Monoclinic Li4YSc3Te8 from first principles

This crystal was built from LiScTe2 (P-3m1; itself a constructed crystal) by rearranging the Li and Sc atoms into a pattern of space group Pnnm, then replacing 25% of the Sc by In in an ordered pattern, then replacing In by Y.

How was it computed?
HSE06: hybrid DFT (our DFT code), gave the structure
r2SCAN: meta-GGA DFT (our DFT code), relaxed for itself
PET-OMat-S: machine-learned potential, relaxed for itself

Computing times, on virtual CPUs of a shared AMD EPYC server
Method | k-points | One run
HSE06 (our DFT code) | 4×4×4 | 64 s on 6 CPUs
HSE06 (VASP) | 2×2×2 | not given
r2SCAN (our DFT code) | 4×4×4 | 64 s on 2 CPUs
MS1 (VASP) | 4×4×4 | not given
HISS+SOC (our DFT code) | 2×2×2 | 2.2 min on 6 CPUs
PET-OMat-S | n/a | under 1 s on 1 CPU
One run is the wall time to compute the 16-atom cell from scratch, at fixed geometry with those k-points, plus any analysis of its bands, orbitals and charges, which differs between methods. Semilocal runs correct the energies, forces and stresses of HSE06 (VASP) and HISS+SOC (our DFT code) for a coarse k-mesh, and a single run's time leaves them out.

Spin-orbit coupling is left out of the properties listed below, though the crystal holds Te.

What does the calculation predict?
Property | HSE06 | r2SCAN | PET-OMat-S
Band gap (eV) | 1.28 | 0.89 | n/a
Formation energy (eV/atom) | −1.395 | −1.398 | −1.190
Volume per atom (Å³) | 26.19 | 26.52 | 26.60
Bulk modulus (GPa) | n/a | n/a | 42

In HSE06 the gap is direct; the valence edge is mainly Te p; the conduction edge is mainly Sc d. PBEsol in our DFT code disagrees on the band gap, giving 0.45 eV. LDA in the program Quantum ESPRESSO disagrees on the band gap, giving 0.47 eV.

What is known of its stability?
At 0 K, PBEsol in our DFT code finds no imaginary vibration at the zone centre.

Where are the atoms?
The crystal is monoclinic, C2/m (No. 12), with a = 13.800 Å, b = 8.376 Å, c = 10.004 Å, β = 133.6°. Its sites are Li 4e (1/4, 1/4, 0), 4i (0.2512, 0, 0.5008); Y 2c (0, 0, 1/2); Sc 2d (0, 1/2, 1/2), 4g (0, 0.251, 0); Te 8j (0.2913, 0.242, 0.3309), 4i (0.4627, 0, 0.1661), 4i (0.0383, 0, 0.8397).